Relaxed structures from a DFT study of the bcc Mo(110) / about 7 Å of melt-quenched MoO3 / bcc Mo(110) junction

They can include metastable forms and reference structures, such as a clean host or a free molecule. Learned potentials proposed many of the starting structures, and made any amorphous part.

One of the parted halves (Mo61O9), relaxed in r2SCAN with the first 24 atoms held:
70
Lattice="8.9118 0 0 -4.4559 9.4524 0 0 0 39" pbc="T T F"
Mo 3.367 1.011 30.148
Mo 7.823 1.011 30.148
Mo 1.139 2.587 30.148
Mo 5.595 2.587 30.148
Mo -1.089 4.162 30.148
Mo 3.367 4.162 30.148
Mo 1.139 5.737 30.148
Mo 5.595 5.737 30.148
Mo -1.089 7.313 30.148
Mo 3.367 7.313 30.148
Mo -3.317 8.888 30.148
Mo 1.139 8.888 30.148
Mo 1.139 1.011 32.376
Mo 5.595 1.011 32.376
Mo -1.089 2.587 32.376
Mo 3.367 2.587 32.376
Mo 1.139 4.162 32.376
Mo 5.595 4.162 32.376
Mo -1.089 5.737 32.376
Mo 3.367 5.737 32.376
Mo -3.317 7.313 32.376
Mo 1.139 7.313 32.376
Mo -1.089 8.888 32.376
Mo 3.367 8.888 32.376
Mo -0.405 4.252 21.562
O 0.257 5.998 21.708
O 0.474 2.553 22.143
O 2.85 7.341 22.249
O 7.272 0.94 22.291
O 2.791 1.078 22.303
O 2.849 4.105 22.273
O 5.083 5.717 22.288
O -1.771 7.416 22.286
O 0.574 8.924 22.301
Mo 3.607 2.587 23.437
Mo 5.763 4.183 23.383
Mo 3.387 5.726 23.387
Mo -0.966 5.845 23.385
Mo 1.205 7.274 23.396
Mo -1.086 8.933 23.427
Mo 3.519 8.867 23.432
Mo 1.215 1.021 23.523
Mo 5.662 0.977 23.5
Mo -1.09 2.514 23.484
Mo 1.248 4.07 23.495
Mo -3.292 7.308 23.515
Mo 5.628 5.732 25.623
Mo 1.169 8.893 25.638
Mo 3.401 1.02 25.702
Mo 7.837 0.997 25.715
Mo 1.177 2.568 25.651
Mo 5.635 2.603 25.704
Mo -1.056 4.179 25.687
Mo 3.42 4.155 25.683
Mo 1.152 5.739 25.662
Mo -1.069 7.338 25.7
Mo 3.37 7.302 25.689
Mo -3.301 8.89 25.704
Mo 1.138 1.009 27.934
Mo 5.595 1.014 27.932
Mo -1.07 2.587 27.923
Mo 3.36 2.587 27.919
Mo 1.146 4.169 27.921
Mo 5.6 4.157 27.924
Mo -1.097 5.736 27.905
Mo 3.38 5.736 27.912
Mo -3.323 7.31 27.932
Mo 1.135 7.31 27.931
Mo -1.076 8.884 27.916
Mo 3.355 8.884 27.919
